Relaxed crystal structures

Ga5P3Te3 (Pmm2), relaxed in r2SCAN:
{"group": "Pmm2", "cell": {"a": 3.992, "b": 12.064, "c": 5.676}, "sites": [["Ga", "1a", 0, 0, 0], ["Ga", "2g", 0, 0.3236, 0.0393], ["Ga", "2h", 0.5, 0.1519, 0.4982], ["P", "1c", 0.5, 0, 0.7606], ["P", "2g", 0, 0.1559, 0.2604], ["Te", "1b", 0, 0.5, 0.2954], ["Te", "2h", 0.5, 0.338, 0.739]]}

Ga5P3Te3 (Cm), relaxed in r2SCAN:
{"group": "Cm", "cell": {"a": 6.9, "b": 11.948, "c": 7.03, "beta": 109.17}, "sites": [["Ga", "4b", 0, 0.334, 0], ["Ga", "2a", 0.4651, 0, 0.4541], ["Ga", "4b", 0.4922, 0.3383, 0.4518], ["P", "2a", 0.1056, 0, 0.3266], ["P", "4b", 0.1179, 0.3344, 0.3551], ["Te", "2a", 0.6527, 0, 0.8572], ["Te", "4b", 0.6026, 0.3486, 0.8569]]}

SrGaP (Cmcm), relaxed in r2SCAN:
{"group": "Cmcm", "cell": {"a": 3.88, "b": 16.212, "c": 4.712}, "sites": [["Sr", "4c", 0, 0.8325, 0.25], ["Ga", "4c", 0, 0.0363, 0.25], ["P", "4c", 0, 0.6366, 0.25]]}
